Relaxed point defects in Sc4HfN5 (Immm)

Each is one defect in a periodic cell, named by the atoms that it adds and removes. Nearby atoms may have rearranged, and its site needn't be the most stable one. Unless it was free, the lattice is the bulk crystal's, which may come from another functional.

One interstitial H atom (HHf4N20Sc16), relaxed in r2SCAN with the lattice free:
41
Lattice="6.387 4.5009 0.0021 6.3873 -4.5012 -0.0023 -4.7903 2.2468 -7.9781" pbc="T T T"
N -1.586 4.485 -7.976
N 4.781 4.487 -7.976
Hf 1.598 6.741 -7.971
N 1.599 4.578 -7.868
Sc 0.003 0.008 -6.365
Sc 3.194 0.003 -6.357
N 3.19 2.248 -6.439
N -3.191 2.261 -6.42
N 0.002 2.251 -6.434
N 6.387 2.259 -6.428
Sc 6.395 0.003 -6.343
Sc 3.187 4.502 -6.345
Sc 4.79 -2.25 -4.764
N 1.6 0.012 -4.805
N 4.791 -0.004 -4.788
N 7.985 -0.004 -4.777
Sc 1.599 2.255 -4.77
Sc 4.794 2.253 -4.769
Sc 7.98 2.257 -4.762
N 4.794 4.51 -4.794
N 6.386 2.321 -3.297
N 3.185 -2.262 -3.205
Sc 0.001 0.002 -3.226
Sc 3.189 -0.007 -3.209
Sc 6.387 0.005 -3.196
N 3.204 2.237 -3.204
N 0.001 2.256 -3.201
Sc 3.198 4.49 -3.207
Sc 4.781 -2.254 -1.632
N 4.667 -0.084 -1.568
N 8.109 -0.086 -1.568
N 1.584 -0.009 -1.557
N 11.192 -0.01 -1.556
H 6.39 1.102 -1.596
Sc 1.606 2.247 -1.631
Sc 4.817 2.226 -1.633
Sc 7.96 2.227 -1.63
N 6.389 -2.235 -0.006
Hf 3.195 -0.004 -0.009
Hf 6.389 0.028 -0.044
Hf 9.583 -0.007 -0.008

One interstitial Cl atom (ClHf7N35Sc28), relaxed in r2SCAN with the lattice free:
71
Lattice="-3.2169 -9.0753 -0.0063 -4.8248 2.2743 8.0452 -4.8278 2.2641 -8.0442" pbc="T T T"
Sc -6.421 -4.537 -6.469
N -6.427 -2.303 -6.53
Sc -6.429 -0.033 -6.449
Sc -7.832 -6.822 -5.029
N -8.028 -4.586 -4.884
Sc -8.048 -2.315 -4.879
Sc -4.803 -2.33 -4.875
N -4.811 -0.068 -4.877
Cl -6.426 2.047 -3.543
N -6.429 -6.835 -3.291
Sc -6.414 -4.559 -3.276
Sc -9.662 -4.437 -3.255
N -9.654 -2.271 -3.264
N -6.406 -2.337 -3.29
N -3.21 -2.306 -3.257
Sc -6.427 -0.289 -3.278
Sc -3.228 -0.023 -3.291
Sc -4.834 -6.806 -1.69
N -9.666 -5.671 -1.663
Sc -4.781 -2.32 -1.667
Sc -7.986 -6.788 -1.577
N -4.776 -4.569 -1.604
N -11.55 -4.354 -1.628
N -7.751 -4.377 -1.611
Sc -8.024 -2.309 -1.65
N -8.036 -0.026 -1.613
N -4.836 -0.047 -1.613
N -1.658 -0.018 -1.605
Sc -8.113 2.278 -1.573
N -3.212 -2.293 -0.051
Hf -3.213 -0.043 -0.066
N -6.422 -6.829 -0.033
N -3.241 -6.8 -0.028
Hf -3.21 -4.571 -0.04
Hf -9.643 -4.533 -0.041
Hf -6.418 -4.541 -0.04
N -9.647 -2.276 -0.045
N -6.405 -2.296 -0.009
Hf -9.654 -0.045 -0.044
Hf -6.438 -0.03 -0.023
N -9.669 2.248 -0.031
N -6.428 2.049 0.232
N -11.235 -4.558 1.486
N -8.03 -4.559 1.532
N -4.802 -4.57 1.541
N -8.063 -0.063 1.539
N -4.838 -0.062 1.515
N -1.643 -0.024 1.488
Sc -4.835 -6.841 1.603
Sc -8.027 -2.295 1.603
Sc -4.831 -2.328 1.593
Sc -8.018 2.202 1.61
Sc -4.859 2.256 1.614
Sc -3.423 -0.021 3.035
N -6.441 -6.845 3.18
Sc -9.607 -4.553 3.202
Sc -6.438 -4.549 3.192
N -9.632 -2.296 3.16
N -6.433 -2.298 3.183
N -3.233 -2.336 3.16
Sc -6.47 -0.041 3.223
N -6.452 2.247 3.211
N -8.063 -4.526 4.758
Sc -8.035 -2.295 4.763
Sc -4.81 -2.3 4.765
N -4.838 -0.022 4.764
Sc -4.851 2.266 4.774
Sc -6.468 -4.537 6.359
N -6.425 -2.272 6.443
Sc -6.444 -0.029 6.361
Hf -8.069 -6.781 7.958

One interstitial Co atom (CoHf7N35Sc28), relaxed in r2SCAN with the lattice free:
71
Lattice="-3.1974 -9.0292 -0.0342 -4.7936 2.2867 8.0499 -4.7965 2.2271 -8.0348" pbc="T T T"
N -6.405 -2.289 -6.497
Sc -6.394 -0.024 -6.529
Sc -6.4 -4.544 -6.421
Sc -8.051 -2.361 -4.876
Sc -4.742 -2.352 -4.872
N -4.728 -0.041 -4.922
N -7.997 -4.546 -4.85
Sc -4.807 2.243 -4.766
Sc -6.399 -0.354 -3.744
Sc -6.383 -4.528 -3.251
N -6.394 -2.382 -3.274
N -6.386 -6.782 -3.233
Sc -9.593 -4.526 -3.233
N -9.587 -2.252 -3.22
N -3.204 -2.26 -3.221
Sc -3.213 0.011 -3.231
N -6.394 2.365 -3.185
Co -6.381 0.723 -2.116
Sc -4.779 -6.764 -1.658
Sc -7.91 -6.69 -1.613
N -11.198 -4.481 -1.557
N -7.982 -4.479 -1.56
N -4.791 -4.508 -1.58
Sc -7.978 -2.235 -1.649
Sc -4.803 -2.232 -1.648
N -1.595 0.011 -1.555
Sc -8.076 2.337 -1.59
N -8.068 0.035 -1.472
N -4.707 0.035 -1.46
Hf -3.202 -8.996 -0.019
N -3.198 -6.765 -0.024
N -6.37 -6.746 0.002
Hf -9.58 -4.5 0.003
Hf -6.38 -4.497 -0.005
Hf -3.2 -4.519 -0.026
N -9.59 -2.252 -0.006
N -3.198 -2.257 -0.026
N -6.395 -2.24 0.003
Hf -9.586 -0.007 -0.011
Hf -3.205 0.024 0.01
N -9.614 2.284 0.006
Hf -6.389 -0.037 0.147
N -6.379 2.318 0.088
N -4.8 -4.515 1.549
Sc -4.812 -6.773 1.626
Sc -7.993 -6.743 1.644
N -11.193 -4.491 1.558
N -7.985 -4.495 1.568
Sc -4.799 -2.259 1.64
N -7.996 -0.005 1.601
N -4.779 0.016 1.616
N -1.589 0.009 1.582
Sc -7.988 -2.273 1.65
Sc -7.971 2.287 1.651
N -3.271 -2.265 3.112
N -6.399 -6.751 3.207
Sc -9.59 -4.493 3.228
Sc -6.395 -4.496 3.23
N -9.579 -2.259 3.206
N -6.392 -2.244 3.23
Sc -6.388 0.018 3.275
Sc -3.191 0.021 3.27
N -6.39 2.28 3.259
Sc -8.002 -6.726 4.784
N -7.988 -4.487 4.819
Sc -7.985 -2.239 4.81
Sc -4.784 -2.228 4.802
N -4.801 0.033 4.837
Sc -6.381 -4.481 6.387
Sc -6.413 0.043 6.396
N -6.4 -2.224 6.467

One interstitial C atom (CHf7N35Sc28), relaxed in r2SCAN with the lattice free:
71
Lattice="-3.2097 -8.9704 0.0339 -4.8972 2.2418 8.0842 -4.7374 2.2454 -7.9894" pbc="T T T"
C -5.906 -2.249 -6.801
Sc -6.322 -4.458 -6.376
Sc -6.315 -0.04 -6.376
N -6.833 -2.252 -5.923
Sc -7.954 -6.731 -4.766
Sc -4.766 -2.254 -4.799
N -4.741 -0.024 -4.828
N -8.017 -4.544 -4.706
Sc -8.163 -2.256 -4.571
N -6.354 -6.735 -3.188
Sc -9.6 -4.521 -3.159
Sc -6.378 -4.497 -3.203
N -3.149 -2.244 -3.24
Sc -6.363 -0.016 -3.216
Sc -3.146 -0.012 -3.247
N -6.359 2.228 -3.192
N -9.663 -2.255 -3.083
N -6.374 -2.266 -3.106
Sc -7.959 -6.74 -1.607
Sc -4.759 -6.729 -1.63
Sc -7.955 -2.273 -1.574
Sc -4.759 -2.264 -1.634
N -7.877 -0.003 -1.612
N -4.747 -0.01 -1.562
N -1.563 -0.007 -1.593
Sc -7.95 2.251 -1.621
N -11.193 -4.484 -1.496
N -7.975 -4.513 -1.515
N -4.759 -4.497 -1.537
Hf -9.461 0.001 -0.111
N -6.378 -6.744 0.032
N -3.169 -6.717 0.019
Hf -6.369 -4.503 0.039
Hf -3.134 -4.489 0.015
N -9.529 -2.302 -0.005
N -6.37 -2.257 0.034
N -3.157 -2.268 0.006
Hf -6.337 -0.011 0.011
Hf -3.146 -0.011 -0.012
N -6.367 2.236 0.016
N -9.524 2.293 -0.027
Hf -9.594 -4.475 0.06
Hf -9.586 4.461 0.056
N -1.574 -0.016 1.535
N -11.205 -4.49 1.633
N -8.01 -4.49 1.604
N -4.887 -4.501 1.604
N -7.883 0 1.553
N -4.768 -0.01 1.556
Sc -8.009 -6.737 1.681
Sc -4.814 -6.736 1.675
Sc -4.808 -2.256 1.661
Sc -8.005 -2.235 1.664
Sc -7.999 2.223 1.659
N -6.436 -6.741 3.243
N -6.436 -2.245 3.222
Sc -6.438 0.001 3.241
Sc -3.217 -0.022 3.221
N -6.425 2.241 3.225
Sc -9.658 -4.49 3.29
Sc -6.488 -4.49 3.268
N -9.651 -2.234 3.267
N -3.277 -2.207 3.261
Sc -8.056 -6.732 4.845
Sc -8.047 -2.241 4.846
Sc -4.861 -2.219 4.789
N -4.841 0.008 4.816
N -8.062 -4.493 4.861
Sc -6.455 -4.486 6.423
N -6.446 -2.238 6.39
Sc -6.436 -0.005 6.398
